Relaxed point defects in TaAlO4 (P2/c)

Each is one defect in a periodic cell, named by the atoms that it adds and removes. Nearby atoms may have rearranged, and its site needn't be the most stable one. Unless it was free, the lattice is the bulk crystal's, which may come from another functional.

O in place of one Al atom (Al15O65Ta16, charge -2, atomic moments summing to 0.9 μB), loosely relaxed in r2SCAN:
96
Lattice="9.0469 -5.4558 0.1492 -9.0469 -5.4558 -0.1492 -0.0763 -5.4558 -9.7641" pbc="T T T"
O -5.784 -8.869 -9.625
O -1.355 -8.716 -9.5
O -1.288 -14.205 -9.413
O -5.65 -11.572 -9.422
O 3.207 -8.762 -9.371
O -1.132 -6.113 -9.368
O -1.063 -11.517 -9.281
O 3.494 -11.44 -9.329
Ta -0.028 -15.394 -8.566
Al -2.303 -12.804 -8.552
Ta -4.642 -9.864 -8.629
Ta -0.122 -9.785 -8.615
Al -2.36 -7.319 -8.597
Ta 4.476 -9.919 -8.514
Al 2.217 -7.361 -8.513
O 0.858 -12.496 -7.938
O -3.498 -11.571 -7.815
O -3.3 -8.778 -7.763
O 5.543 -11.551 -7.676
O -7.826 -9.081 -7.703
O 1.208 -8.795 -7.66
O 0.995 -6.181 -7.747
O 1.269 -11.244 -7.61
O 5.742 -8.786 -7.578
O -5.609 -10.32 -6.969
O -1.286 -7.608 -7.028
O -1.34 -13.026 -6.938
O -1.073 -10.256 -6.949
O -5.715 -7.727 -6.89
O 3.227 -7.603 -6.931
O -1.117 -4.845 -6.913
O 3.451 -10.256 -6.822
Al -6.792 -9.06 -6.2
Al -2.312 -9.007 -6.165
Ta -4.59 -6.48 -6.217
Ta -0.015 -11.894 -6.089
Al 2.237 -9.017 -6.07
Ta 4.502 -6.472 -6.067
Ta -0.05 -6.445 -6.11
Al 6.754 -9.026 -5.998
O -3.476 -10.263 -5.389
O 1.031 -10.256 -5.285
O -3.283 -7.578 -5.296
O 1.028 -4.84 -5.263
O 1.232 -13.039 -5.216
O 5.585 -10.248 -5.197
O 1.229 -7.579 -5.234
O 5.74 -7.585 -5.127
O -5.828 -8.839 -4.56
O -1.277 -8.794 -4.574
O -1.08 -11.586 -4.491
O 3.253 -8.785 -4.505
O -5.609 -6.118 -4.542
O -1.091 -6.115 -4.466
O -1.28 -3.333 -4.548
O 3.451 -6.114 -4.416
Al -6.788 -7.365 -3.771
Ta -4.507 -9.946 -3.734
Ta -0.026 -9.903 -3.66
Al -2.293 -7.345 -3.709
Ta 4.502 -9.931 -3.625
Al 2.251 -7.341 -3.648
Al 6.742 -7.346 -3.559
Ta -0.037 -4.463 -3.645
O 1.036 -11.58 -2.87
O -3.278 -8.779 -2.852
O 1.283 -8.829 -2.862
O -3.478 -6.109 -2.932
O 1.044 -6.106 -2.861
O 5.577 -6.09 -2.793
O 1.224 -3.324 -2.756
O 5.737 -8.78 -2.713
O -5.793 -7.571 -2.166
O -1.27 -7.581 -2.134
O 3.257 -7.584 -2.077
O -5.59 -4.831 -2.129
O -1.285 -2.112 -2.133
O -1.056 -10.261 -2.028
O -1.104 -4.776 -2.045
O 3.453 -4.799 -1.963
Al -2.236 -8.994 -1.255
Ta -4.51 -6.438 -1.285
Al -2.322 -3.555 -1.299
Al 2.278 -9.031 -1.194
Ta 0.022 -6.477 -1.209
Al 2.273 -3.565 -1.19
Ta -0.004 -1.015 -1.235
Ta 4.467 -6.455 -1.122
O 1.145 -7.733 -0.599
O -3.447 -4.821 -0.49
O 1.078 -10.329 -0.443
O -3.234 -7.559 -0.403
O 1.061 -4.807 -0.405
O 5.645 -4.766 -0.356
O 5.774 -7.576 -0.278
O 1.23 -2.166 -0.319

O in place of one Al atom (Al15O65Ta16, charge -4, atomic moments summing to 0.8 μB), loosely relaxed in r2SCAN:
96
Lattice="9.0469 -5.4558 0.1492 -9.0469 -5.4558 -0.1492 -0.0763 -5.4558 -9.7641" pbc="T T T"
O -5.803 -8.881 -9.621
O -1.33 -8.79 -9.451
O -1.33 -14.227 -9.415
O -5.663 -11.588 -9.42
O 3.586 -11.419 -9.389
O 3.206 -8.775 -9.368
O -1.128 -6.133 -9.359
O -1.158 -11.573 -9.328
Ta -0.025 -15.359 -8.557
Al -2.329 -12.823 -8.572
Ta -4.658 -9.863 -8.617
Ta 4.498 -9.944 -8.555
Al -2.31 -7.382 -8.598
Al 2.193 -7.381 -8.507
Ta -0.098 -9.974 -8.437
O 1.934 -12.337 -8.3
O -3.53 -11.578 -7.814
O -3.326 -8.775 -7.753
O 5.564 -11.567 -7.685
O 0.973 -11.483 -7.734
O -7.924 -9.002 -7.673
O 0.991 -6.17 -7.747
O 1.209 -8.788 -7.65
O 5.734 -8.792 -7.573
O -1.316 -13.04 -6.996
O -5.659 -10.324 -6.981
O -1.311 -7.588 -6.987
O 3.436 -10.266 -6.859
O 3.225 -7.6 -6.925
O -1.137 -4.848 -6.91
O -1.239 -10.209 -6.828
O -5.604 -7.798 -6.778
Al -6.854 -8.995 -6.21
Ta -4.583 -6.443 -6.225
Ta -0.085 -11.838 -6.144
Al -2.368 -8.963 -6.119
Al 2.234 -9.028 -6.087
Ta -0.053 -6.436 -6.118
Al 6.76 -9.015 -6.008
Ta 4.479 -6.452 -6.047
O -3.54 -10.236 -5.386
O 1.03 -10.242 -5.307
O -3.281 -7.544 -5.259
O 1.023 -4.83 -5.273
O 1.218 -13.025 -5.206
O 5.581 -10.222 -5.188
O 1.224 -7.574 -5.237
O 5.752 -7.562 -5.141
O -1.287 -3.325 -4.556
O -5.864 -8.842 -4.53
O -1.291 -8.767 -4.536
O 3.26 -8.782 -4.515
O -5.607 -6.098 -4.536
O -1.093 -6.098 -4.469
O -1.102 -11.554 -4.399
O 3.432 -6.123 -4.4
Al -6.821 -7.349 -3.789
Ta -4.541 -9.917 -3.723
Ta -0.048 -9.937 -3.681
Al -2.283 -7.321 -3.689
Ta -0.029 -4.455 -3.656
Ta 4.501 -9.915 -3.603
Al 2.225 -7.353 -3.638
Al 6.764 -7.342 -3.552
O 1.287 -8.856 -2.882
O -3.288 -8.768 -2.852
O -3.488 -6.093 -2.923
O 1.034 -6.104 -2.881
O 1.046 -11.581 -2.849
O 5.583 -6.085 -2.819
O 5.748 -8.771 -2.694
O 1.215 -3.326 -2.744
O -5.796 -7.576 -2.173
O 3.254 -7.589 -2.075
O -1.296 -7.544 -2.123
O -5.601 -4.823 -2.123
O -1.112 -4.777 -2.069
O -1.276 -2.118 -2.118
O -1.037 -10.241 -2.005
O 3.447 -4.804 -1.962
Al -2.213 -8.975 -1.27
Ta -4.534 -6.438 -1.279
Al 2.255 -9.027 -1.196
Ta 4.527 -6.471 -1.154
Ta 0.028 -6.43 -1.18
Al -2.267 -3.572 -1.241
Al 2.237 -3.588 -1.171
Ta -0.002 -1.017 -1.211
O 1.063 -7.784 -0.653
O -3.465 -4.828 -0.484
O 1.086 -10.334 -0.423
O -3.276 -7.583 -0.403
O 1.048 -4.815 -0.425
O 5.683 -4.761 -0.397
O 5.798 -7.592 -0.274
O 1.261 -2.147 -0.333

O in place of one Ta atom (Al16O65Ta15, charge -1), loosely relaxed in r2SCAN:
96
Lattice="9.0469 -5.4558 0.1492 -9.0469 -5.4558 -0.1492 -0.0763 -5.4558 -9.7641" pbc="T T T"
O -5.922 -8.791 -9.49
O -5.594 -11.597 -9.44
O -1.378 -8.835 -9.425
O 3.238 -8.798 -9.384
O -1.255 -6.219 -9.351
O -1.132 -11.574 -9.343
O 3.387 -11.537 -9.309
O -0.909 -14.187 -9.144
Al 2.17 -12.727 -8.598
Ta -4.623 -9.906 -8.646
Al -2.368 -7.382 -8.558
O -0.042 -14.906 -8.482
Al -2.326 -12.712 -8.488
Ta -0.07 -9.886 -8.548
Ta 4.484 -9.918 -8.455
Al 2.228 -7.384 -8.54
O 0.905 -14.156 -7.802
O 0.988 -11.552 -7.754
O -3.538 -11.534 -7.786
O 5.456 -11.591 -7.66
O -3.378 -8.795 -7.715
O 1.236 -8.832 -7.671
O 1.122 -6.224 -7.732
O 5.791 -8.793 -7.617
O -5.958 -7.627 -7.112
O -5.667 -10.266 -7.002
O -1.314 -7.633 -7.006
O -1.348 -13.002 -6.928
O -1.122 -10.268 -6.922
O 3.281 -7.629 -6.938
O 3.403 -10.272 -6.842
O -1.195 -4.847 -6.75
Ta -0.033 -6.338 -6.319
Al -6.799 -9.051 -6.156
Ta -4.64 -6.489 -6.182
Ta -0.04 -11.876 -6.095
Al -2.289 -9.01 -6.132
Al 2.176 -8.977 -6.057
Al 6.74 -9.033 -5.965
Ta 4.469 -6.467 -6.009
O -3.518 -10.256 -5.374
O 1.007 -10.254 -5.306
O -3.322 -7.561 -5.31
O 1.196 -7.546 -5.254
O 1.045 -4.773 -5.323
O 1.199 -13.06 -5.246
O 5.497 -10.286 -5.229
O 5.716 -7.594 -5.123
O -5.795 -8.746 -4.632
O -1.115 -11.554 -4.486
O -1.313 -8.821 -4.525
O 3.226 -8.781 -4.482
O -5.65 -6.107 -4.548
O -1.305 -3.31 -4.521
O -1.059 -6.104 -4.435
O 3.409 -6.089 -4.397
Ta -4.574 -9.92 -3.755
Al -6.877 -7.332 -3.744
Al -2.242 -7.329 -3.746
Al 2.17 -7.347 -3.677
Ta -0.055 -4.492 -3.709
Ta -0.016 -9.953 -3.622
Ta 4.491 -9.901 -3.586
Al 6.808 -7.338 -3.498
O 0.985 -11.563 -2.9
O -3.344 -8.738 -2.878
O -3.459 -6.107 -2.937
O 1.236 -8.774 -2.806
O 1.045 -6.103 -2.85
O 5.56 -6.086 -2.784
O 1.245 -3.366 -2.806
O 5.753 -8.776 -2.699
O -5.791 -7.563 -2.177
O -1.272 -7.613 -2.077
O 3.256 -7.596 -2.058
O -5.559 -4.835 -2.101
O -1.263 -2.083 -2.074
O -1.118 -10.218 -2
O -1.076 -4.8 -2.026
O 3.448 -4.801 -1.962
Al -2.363 -9.054 -1.382
Ta -4.469 -6.488 -1.302
Al -2.239 -3.515 -1.275
Al 2.237 -9.042 -1.211
Ta 4.507 -6.477 -1.169
Ta -0.027 -6.422 -1.243
Al 2.22 -3.556 -1.201
Ta -0.023 -0.868 -1
O 1.142 -10.315 -0.575
O -3.464 -4.823 -0.491
O -3.144 -7.644 -0.37
O 1.265 -7.556 -0.395
O 1.052 -4.816 -0.413
O 5.598 -4.81 -0.342
O 1.248 -2.183 -0.322
O 5.702 -7.626 -0.245

O in place of one Ta atom (Al16O65Ta15, charge -3), loosely relaxed in r2SCAN:
96
Lattice="9.0469 -5.4558 0.1492 -9.0469 -5.4558 -0.1492 -0.0763 -5.4558 -9.7641" pbc="T T T"
O -5.644 -11.581 -9.443
O -5.9 -8.82 -9.446
O -1.374 -8.776 -9.419
O 3.202 -8.839 -9.371
O 3.418 -11.568 -9.28
O -1.209 -11.405 -9.279
O -1.262 -6.173 -9.336
Al -2.281 -12.8 -8.629
Ta -4.603 -9.954 -8.628
Ta -0.045 -9.846 -8.588
Al -2.349 -7.363 -8.568
Al 2.177 -12.798 -8.544
Ta 4.507 -9.924 -8.491
Al 2.246 -7.408 -8.536
O -0.105 -14.94 -7.933
O -3.544 -11.59 -7.812
O 1.025 -11.544 -7.782
O 5.497 -11.586 -7.661
O -3.34 -8.815 -7.727
O 1.179 -6.264 -7.674
O 1.26 -8.834 -7.631
O 5.835 -8.835 -7.646
O 1.002 -14.113 -7.398
O -5.902 -7.616 -7.073
O -1.369 -12.962 -6.978
O -5.645 -10.279 -6.963
O -1.295 -7.573 -6.999
O -1.061 -10.252 -6.926
O 3.314 -7.66 -6.925
O -0.905 -4.64 -6.864
O 3.439 -10.282 -6.844
Ta 0.01 -11.949 -6.159
Al -2.257 -9.04 -6.162
Ta -4.626 -6.478 -6.19
Ta 0.082 -6.428 -6.232
Al -6.853 -9.075 -6.131
Al 2.223 -9.04 -6.056
Al 6.782 -8.956 -5.979
Ta 4.484 -6.47 -6.012
O -3.503 -10.273 -5.379
O 1.048 -10.29 -5.318
O 5.571 -10.259 -5.264
O -3.323 -7.592 -5.343
O 1.233 -13.035 -5.162
O 1.231 -7.603 -5.218
O 1.073 -4.86 -5.222
O 5.741 -7.6 -5.12
O -5.797 -8.778 -4.611
O -1.295 -8.841 -4.583
O -5.617 -6.107 -4.556
O -1.113 -6.084 -4.568
O -1.089 -11.584 -4.533
O 3.239 -8.796 -4.48
O -1.262 -3.356 -4.523
O 3.414 -6.133 -4.387
Al -2.265 -7.332 -3.83
Ta -0.009 -9.999 -3.653
Ta -4.548 -9.932 -3.743
Al -6.889 -7.347 -3.729
Ta 4.537 -9.891 -3.619
Al 2.164 -7.356 -3.598
Ta -0.059 -4.589 -3.585
Al 6.865 -7.352 -3.502
O -3.502 -6.105 -2.992
O 0.986 -11.578 -2.899
O -3.338 -8.772 -2.888
O 1.227 -8.801 -2.793
O 0.948 -6.191 -2.789
O 5.57 -6.111 -2.789
O 1.234 -3.399 -2.785
O 5.774 -8.779 -2.703
O -1.338 -7.55 -2.313
O -5.844 -7.572 -2.174
O -1.12 -10.238 -2.061
O -5.568 -4.773 -2.141
O -1.246 -2.1 -2.071
O 3.259 -7.595 -2.037
O -1.127 -4.862 -1.982
O 3.44 -4.814 -1.96
Ta -4.557 -6.428 -1.355
Al -2.25 -8.948 -1.33
Al -2.227 -3.509 -1.265
Al 2.217 -9.049 -1.172
Ta 4.513 -6.462 -1.168
Al 2.187 -3.601 -1.185
Ta -0.192 -6.672 -1.06
Ta 0.002 -0.793 -0.964
O 1.152 -10.331 -0.558
O -3.488 -4.786 -0.501
O -3.381 -7.568 -0.431
O 1.021 -4.878 -0.416
O 5.602 -4.784 -0.362
O 1.33 -7.579 -0.344
O 5.712 -7.607 -0.252
O 1.215 -2.223 -0.287
O -1.15 -8.281 -0.053

O in place of one Ta atom (Al16O65Ta15, charge -5), loosely relaxed in r2SCAN:
96
Lattice="9.0469 -5.4558 0.1492 -9.0469 -5.4558 -0.1492 -0.0763 -5.4558 -9.7641" pbc="T T T"
O -5.802 -8.785 -9.582
O -5.654 -11.573 -9.446
O -1.375 -8.797 -9.416
O 3.188 -8.847 -9.364
O 3.4 -11.585 -9.306
O -1.23 -11.426 -9.277
O -1.281 -6.191 -9.34
Al -2.284 -12.826 -8.623
Al 2.158 -12.83 -8.615
Ta -4.65 -9.945 -8.624
Al -2.353 -7.379 -8.559
Ta 4.484 -9.953 -8.49
Ta -0.082 -9.878 -8.537
Al 2.218 -7.394 -8.538
O 1.01 -14.188 -8.232
O -3.575 -11.588 -7.823
O 1.016 -11.568 -7.794
O 5.463 -11.613 -7.665
O -3.352 -8.839 -7.739
O 1.249 -8.838 -7.665
O 5.769 -8.834 -7.662
O 1.133 -6.241 -7.733
O -5.879 -7.621 -7.08
O -1.452 -12.976 -6.987
O -5.676 -10.247 -6.964
O -1.302 -7.651 -7.014
O -1.079 -10.312 -6.909
O 3.282 -7.635 -6.935
O 0.788 -13.939 -6.84
O 3.409 -10.28 -6.848
O -1.193 -4.86 -6.798
Ta -0.069 -6.24 -6.35
Ta 0.056 -12.096 -6.175
Al -2.253 -9.06 -6.17
Ta -4.646 -6.47 -6.17
Al 2.143 -8.986 -6.059
Al -6.826 -9.026 -6.047
Al 6.805 -9.035 -6.02
Ta 4.488 -6.495 -6.017
O -3.509 -10.289 -5.388
O 1.03 -10.318 -5.341
O 5.517 -10.268 -5.251
O -3.325 -7.59 -5.346
O 1.178 -7.576 -5.263
O 1.086 -4.866 -5.179
O 5.711 -7.639 -5.116
O -7.76 -7.512 -5.129
O -1.33 -8.871 -4.573
O -5.757 -8.778 -4.568
O -1.08 -11.628 -4.528
O 3.214 -8.796 -4.516
O -5.606 -6.101 -4.516
O -1.096 -6.12 -4.475
O -1.256 -3.361 -4.536
O 3.41 -6.127 -4.405
Al -2.259 -7.351 -3.821
Ta -4.536 -9.963 -3.728
Ta -0.02 -10.038 -3.701
Al 2.092 -7.347 -3.678
Ta 4.513 -9.862 -3.636
Al -6.869 -7.331 -3.624
Ta -0.057 -4.615 -3.595
Al 6.887 -7.384 -3.505
O -3.497 -6.108 -2.984
O -3.338 -8.789 -2.877
O 1.221 -8.827 -2.851
O 0.993 -11.563 -2.846
O 0.951 -6.191 -2.784
O 5.581 -6.131 -2.793
O 5.789 -8.796 -2.698
O 1.245 -3.424 -2.744
O -1.344 -7.578 -2.295
O -5.576 -4.787 -2.157
O -1.124 -10.252 -2.069
O -5.821 -7.577 -2.13
O 3.289 -7.611 -2.132
O -1.235 -2.114 -2.067
O -1.126 -4.875 -1.966
O 3.44 -4.835 -1.954
Al -2.237 -8.976 -1.314
Ta -4.521 -6.41 -1.347
Al -2.208 -3.522 -1.262
Al 2.218 -9.042 -1.246
Ta 4.5 -6.503 -1.182
Al 2.168 -3.619 -1.155
Ta -0.198 -6.675 -1.066
Ta 0.005 -0.765 -0.954
O 1.157 -10.303 -0.578
O 1.385 -7.526 -0.514
O -3.483 -4.799 -0.497
O -3.376 -7.579 -0.429
O 1.002 -4.874 -0.385
O 5.589 -4.802 -0.366
O 5.73 -7.609 -0.267
O 1.224 -2.194 -0.308
O -1.145 -8.312 -0.031

O in place of one Ta atom (Al16O65Ta15, charge -2, atomic moments summing to 0.9 μB), loosely relaxed in r2SCAN:
96
Lattice="9.0469 -5.4558 0.1492 -9.0469 -5.4558 -0.1492 -0.0763 -5.4558 -9.7641" pbc="T T T"
O -1.243 -13.804 -9.732
O -5.896 -8.811 -9.457
O -5.635 -11.584 -9.441
O -1.37 -8.783 -9.415
O 3.211 -8.829 -9.375
O 3.413 -11.555 -9.284
O -1.193 -11.428 -9.303
O -1.258 -6.179 -9.343
Al -2.305 -12.771 -8.596
Al 2.201 -12.771 -8.565
Ta -4.599 -9.941 -8.631
Ta -0.046 -9.85 -8.589
Al -2.349 -7.36 -8.565
Ta 4.501 -9.919 -8.477
Al 2.245 -7.406 -8.534
O -0.053 -15.019 -8.013
O -3.541 -11.573 -7.801
O 1.009 -11.579 -7.773
O 5.492 -11.584 -7.657
O -3.347 -8.801 -7.719
O 1.164 -6.268 -7.671
O 1.259 -8.845 -7.631
O 5.817 -8.818 -7.629
O 1.005 -14.221 -7.506
O -5.922 -7.632 -7.084
O -1.343 -12.968 -6.98
O -5.653 -10.277 -6.968
O -1.3 -7.565 -6.99
O -0.904 -4.63 -6.953
O -1.075 -10.24 -6.928
O 3.308 -7.659 -6.923
O 3.431 -10.291 -6.841
Ta -4.629 -6.494 -6.195
Ta 0.09 -6.453 -6.21
Ta -0.019 -11.892 -6.126
Al -6.846 -9.078 -6.131
Al -2.267 -9.026 -6.149
Al 2.231 -9.046 -6.053
Al 6.761 -8.932 -5.982
Ta 4.469 -6.46 -6.007
O -3.51 -10.263 -5.374
O 1.038 -10.279 -5.31
O 5.575 -10.261 -5.269
O -3.324 -7.588 -5.326
O 1.21 -13.046 -5.208
O 1.234 -7.611 -5.212
O 1.052 -4.853 -5.248
O 5.738 -7.584 -5.119
O -5.805 -8.771 -4.617
O -1.291 -8.829 -4.566
O -5.621 -6.108 -4.563
O -1.106 -6.087 -4.557
O -1.109 -11.569 -4.514
O 3.244 -8.795 -4.475
O -1.273 -3.354 -4.544
O 3.407 -6.122 -4.384
Al -2.263 -7.334 -3.8
Ta -4.55 -9.919 -3.737
Al -6.889 -7.345 -3.749
Ta -0.009 -9.985 -3.629
Ta 4.541 -9.901 -3.623
Al 2.181 -7.355 -3.592
Ta -0.069 -4.558 -3.598
Al 6.845 -7.347 -3.497
O -3.491 -6.108 -2.981
O 0.986 -11.578 -2.909
O -3.331 -8.768 -2.873
O 1.231 -8.791 -2.784
O 0.958 -6.173 -2.796
O 5.565 -6.1 -2.788
O 1.235 -3.391 -2.797
O 5.771 -8.777 -2.706
O -1.325 -7.562 -2.252
O -5.836 -7.57 -2.181
O -5.56 -4.787 -2.137
O -1.245 -2.104 -2.077
O -1.12 -10.24 -2.047
O 3.257 -7.595 -2.029
O -1.119 -4.852 -1.991
O 3.441 -4.81 -1.959
Al -2.269 -8.991 -1.311
Ta -4.554 -6.433 -1.348
Al -2.23 -3.509 -1.265
Al 2.227 -9.06 -1.173
Ta 4.518 -6.464 -1.168
Al 2.197 -3.592 -1.192
Ta -0.139 -6.623 -1.094
Ta 0.005 -0.813 -0.971
O 1.145 -10.331 -0.555
O -3.482 -4.787 -0.496
O -3.329 -7.564 -0.423
O 1.031 -4.876 -0.421
O 1.314 -7.585 -0.34
O 5.714 -7.608 -0.25
O 5.599 -4.79 -0.349
O 1.221 -2.225 -0.289

O in place of one Ta atom (Al16O65Ta15, charge -4, atomic moments summing to 0.9 μB), loosely relaxed in r2SCAN:
96
Lattice="9.0469 -5.4558 0.1492 -9.0469 -5.4558 -0.1492 -0.0763 -5.4558 -9.7641" pbc="T T T"
O -1.219 -13.77 -9.778
O -5.838 -8.796 -9.485
O -5.637 -11.583 -9.441
O -1.375 -8.784 -9.426
O 3.207 -8.841 -9.39
O 3.409 -11.553 -9.297
O -1.205 -11.428 -9.27
O -1.252 -6.185 -9.333
Al -2.261 -12.838 -8.606
Ta -4.584 -9.957 -8.64
Ta -0.058 -9.849 -8.577
Al 2.251 -7.437 -8.56
Al 2.227 -12.764 -8.541
Ta 4.506 -9.925 -8.471
Al -2.347 -7.361 -8.548
O 0.418 -14.974 -8.029
O -3.513 -11.596 -7.806
O 1.012 -11.562 -7.764
O 1.145 -6.341 -7.752
O 5.478 -11.58 -7.664
O 1.269 -8.869 -7.658
O -3.342 -8.823 -7.73
O 1.329 -14.13 -7.56
O 5.791 -8.799 -7.637
O -5.82 -7.573 -7.057
O -1.281 -13.057 -6.98
O -5.626 -10.28 -6.971
O -1.287 -7.643 -7.015
O -1.093 -10.28 -6.918
O 3.301 -7.643 -6.934
O 3.422 -10.25 -6.839
O -1.334 -4.917 -6.723
Ta -0.053 -6.217 -6.368
Al -2.252 -9.013 -6.157
Ta -0.025 -11.901 -6.138
Al -6.792 -9.041 -6.135
Ta -4.613 -6.418 -6.147
Al 6.774 -9.019 -5.965
Al 2.148 -8.946 -6.038
Ta 4.484 -6.474 -6.023
O -3.503 -10.262 -5.376
O 1.023 -10.263 -5.309
O -3.312 -7.569 -5.329
O 1.028 -4.778 -5.292
O 1.229 -13.023 -5.218
O 5.485 -10.236 -5.208
O 1.181 -7.542 -5.246
O 5.749 -7.593 -5.131
O -1.317 -8.859 -4.559
O -5.793 -8.775 -4.608
O -1.108 -11.578 -4.515
O 3.204 -8.769 -4.473
O -5.657 -6.103 -4.528
O -1.075 -6.131 -4.458
O -1.282 -3.359 -4.494
O 3.414 -6.116 -4.397
Al -2.261 -7.341 -3.806
Ta -4.541 -9.931 -3.742
Al -6.913 -7.362 -3.739
Al 2.099 -7.331 -3.66
Ta -0.017 -9.974 -3.632
Ta 4.48 -9.862 -3.582
Ta -0.09 -4.627 -3.603
Al 6.862 -7.366 -3.497
O -3.511 -6.095 -2.978
O 0.975 -11.579 -2.918
O -3.339 -8.774 -2.866
O 1.213 -8.781 -2.774
O 0.965 -6.18 -2.751
O 5.57 -6.107 -2.794
O 1.229 -3.412 -2.804
O 5.752 -8.765 -2.69
O -1.345 -7.563 -2.274
O -5.845 -7.58 -2.186
O 3.261 -7.593 -2.056
O -5.595 -4.785 -2.112
O -1.259 -2.093 -2.068
O -1.118 -10.237 -2.042
O -1.126 -4.853 -1.968
O 3.44 -4.82 -1.961
Ta -4.554 -6.451 -1.354
Al -2.247 -8.959 -1.293
Al -2.222 -3.503 -1.268
Al 2.225 -9.029 -1.17
Ta 4.512 -6.468 -1.175
Al 2.174 -3.611 -1.207
Ta -0.183 -6.682 -1.047
Ta 0.001 -0.809 -0.972
O 1.169 -10.337 -0.587
O -3.474 -4.794 -0.507
O -3.37 -7.57 -0.43
O 1.015 -4.881 -0.401
O 5.603 -4.784 -0.352
O 1.339 -7.576 -0.333
O 5.721 -7.598 -0.251
O 1.222 -2.228 -0.324

Al in place of one O atom (Al17O63Ta16, charge +1), loosely relaxed in r2SCAN:
96
Lattice="9.0469 -5.4558 0.1492 -9.0469 -5.4558 -0.1492 -0.0763 -5.4558 -9.7641" pbc="T T T"
O -5.86 -8.769 -9.514
O -1.322 -14.259 -9.389
O -1.104 -11.561 -9.365
O -5.674 -11.542 -9.418
O -1.329 -8.773 -9.447
O 3.201 -8.763 -9.392
O 3.377 -11.549 -9.341
O -1.149 -6.102 -9.347
Al -2.306 -12.788 -8.603
Ta -4.583 -9.883 -8.649
Ta -0.058 -9.898 -8.565
Al -2.308 -7.334 -8.556
Ta -0.03 -15.4 -8.528
Al 2.174 -12.786 -8.544
Ta 4.429 -9.909 -8.477
Al 2.152 -7.326 -8.507
O -3.541 -11.564 -7.841
O 1.011 -11.553 -7.744
O 5.503 -11.551 -7.687
O -3.331 -8.776 -7.745
O 1.193 -8.781 -7.672
O 1.008 -6.076 -7.728
O 1.199 -14.213 -7.641
O 5.691 -8.774 -7.607
O -5.805 -7.565 -7.084
O -1.341 -12.998 -7.018
O -5.626 -10.252 -6.979
O -1.088 -10.26 -6.93
O 3.4 -10.284 -6.861
O 3.2 -7.609 -6.944
O -1.395 -7.53 -6.933
O -1.085 -4.765 -6.887
Al -6.786 -8.944 -6.272
Al -2.24 -8.982 -6.183
Ta -4.528 -6.466 -6.171
Ta -0.041 -11.927 -6.129
Al 2.192 -9.042 -6.089
Al 6.683 -8.999 -6.061
Ta 4.449 -6.467 -6.111
Ta -0.026 -6.374 -6.004
O -3.415 -10.316 -5.463
O 1.01 -10.276 -5.302
O 1.243 -13.058 -5.222
O 5.538 -10.294 -5.244
O -3.444 -7.751 -5.174
O 1.23 -7.592 -5.198
O 5.663 -7.566 -5.159
O -5.803 -8.923 -4.576
O -5.622 -6.152 -4.564
O -1.091 -11.564 -4.488
O -1.338 -8.841 -4.513
O 3.245 -8.841 -4.505
O 7.699 -8.689 -4.549
O -1.279 -6.218 -4.424
O 3.367 -6.065 -4.407
Ta -0.293 -4.557 -3.927
Ta -4.195 -9.854 -3.818
Al -6.849 -7.339 -3.76
Ta -0.036 -9.948 -3.67
Al 2.226 -4.825 -3.651
Ta 4.498 -9.957 -3.565
Al 2.25 -7.53 -3.638
Al -2.317 -7.381 -3.622
Al 6.754 -7.351 -3.595
O 1.014 -11.593 -2.854
O -3.523 -6.116 -2.907
O 1.156 -6.125 -2.924
O 1.245 -8.835 -2.773
O 5.595 -6.052 -2.838
O 1.275 -3.455 -2.818
O 5.771 -8.793 -2.742
O -3.24 -8.73 -2.711
O -5.821 -7.569 -2.189
O 3.42 -4.778 -2.166
O -1.217 -7.617 -2.08
O 3.293 -7.598 -2.066
O -5.606 -4.81 -2.1
O -1.273 -2.148 -2.149
O -1.083 -10.284 -2.02
O -1.088 -4.873 -2.024
Ta -4.555 -6.48 -1.262
Ta -0.023 -6.386 -1.259
Al -2.243 -3.592 -1.29
Al -2.208 -9.03 -1.176
Al 2.228 -9.028 -1.17
Ta 4.525 -6.459 -1.152
Al 2.229 -3.514 -1.176
Ta -0.052 -1.013 -1.22
O -3.474 -4.807 -0.496
O 1.051 -10.276 -0.42
O -3.251 -7.572 -0.395
O 1.251 -7.568 -0.363
O 1.091 -4.796 -0.424
O 5.547 -4.81 -0.378
O 5.768 -7.587 -0.297
O 1.231 -2.123 -0.335
